Relaxed structures: Si0.9375Ge0.0625/Si0.40625Ge0.59375 on Si(001)

Each layer is strained to the substrate's lattice, and an alloy is one quasirandom cell.

A superlattice of the two layers (Ge31Si65), relaxed in r2SCAN:
96
Lattice="7.682 0 0 0 7.682 0 0 0 33.2891" pbc="T T T"
Si 7.677 0.005 0.709
Si 7.681 3.837 0.697
Si 3.841 3.86 0.684
Si 3.845 7.664 0.706
Si 1.924 3.839 2.039
Si 5.758 3.845 2.048
Si 1.921 0.002 2.054
Si 5.76 7.679 2.063
Si 1.922 1.927 3.405
Si 5.759 1.924 3.411
Si 1.92 5.755 3.402
Si 5.761 5.759 3.418
Si 0.003 1.926 4.759
Si 3.837 1.926 4.769
Si 0.005 5.756 4.768
Si 3.835 5.757 4.769
Si 0.024 0.006 6.106
Si 3.816 0 6.115
Si 0.001 3.836 6.129
Si 3.84 3.841 6.137
Si 1.916 0.004 7.491
Ge 5.765 0.004 7.491
Si 1.916 3.837 7.492
Si 5.766 3.837 7.493
Si 1.896 5.76 8.839
Si 1.919 1.922 8.86
Si 5.762 1.945 8.881
Si 5.786 5.737 8.86
Si 0.004 1.926 10.229
Si 3.837 1.927 10.228
Si 0.004 5.756 10.228
Ge 3.837 5.756 10.228
Si 0.001 0 11.582
Si 3.84 0.024 11.599
Si 0.004 3.84 11.595
Si 3.837 3.817 11.617
Si 1.919 0.003 12.947
Si 5.763 0.005 12.943
Si 1.916 3.838 12.964
Si 5.766 3.836 12.961
Si 1.916 1.914 14.313
Si 5.767 1.91 14.316
Si 1.923 5.767 14.311
Si 5.759 5.771 14.304
Si 0.003 1.891 15.669
Si 3.839 1.914 15.668
Si 3.845 5.767 15.673
Si 7.679 5.79 15.656
Si 3.824 0.002 17.036
Si 3.846 3.838 17.015
Ge 7.676 3.845 17.029
Si 0.017 7.677 17.047
Ge 5.759 0.018 18.438
Ge 1.953 3.845 18.438
Si 1.924 7.677 18.404
Ge 5.729 3.821 18.464
Ge 1.923 1.882 19.841
Si 5.758 1.913 19.866
Ge 1.952 5.8 19.86
Ge 5.731 5.767 19.901
Ge 3.863 1.907 21.279
Ge 7.658 1.91 21.281
Ge 0.014 5.769 21.306
Si 3.827 5.774 21.305
Ge 0.029 3.834 22.743
Ge 3.813 3.862 22.703
Ge 3.843 7.66 22.734
Ge 7.679 0.004 22.773
Si 1.938 0.025 24.147
Si 1.935 3.815 24.152
Ge 5.749 3.871 24.158
Si 5.744 7.655 24.152
Si 1.957 1.916 25.523
Ge 1.952 5.764 25.526
Ge 5.727 1.886 25.551
Si 5.731 5.795 25.555
Ge 0.037 1.886 26.932
Ge 7.661 5.798 26.938
Si 3.809 1.913 26.954
Si 3.86 5.771 26.958
Si 3.816 0.003 28.324
Si 3.845 3.839 28.295
Ge 7.678 3.842 28.346
Si 0.027 0.001 28.373
Ge 5.75 0.027 29.733
Ge 1.962 3.854 29.735
Si 1.935 7.672 29.72
Ge 5.719 3.814 29.757
Ge 1.93 1.892 31.139
Si 5.75 1.914 31.168
Ge 1.961 5.794 31.175
Ge 5.722 5.768 31.186
Ge 3.861 1.91 32.595
Ge 7.66 1.917 32.577
Ge 0.002 5.766 32.6
Si 3.84 5.774 32.621
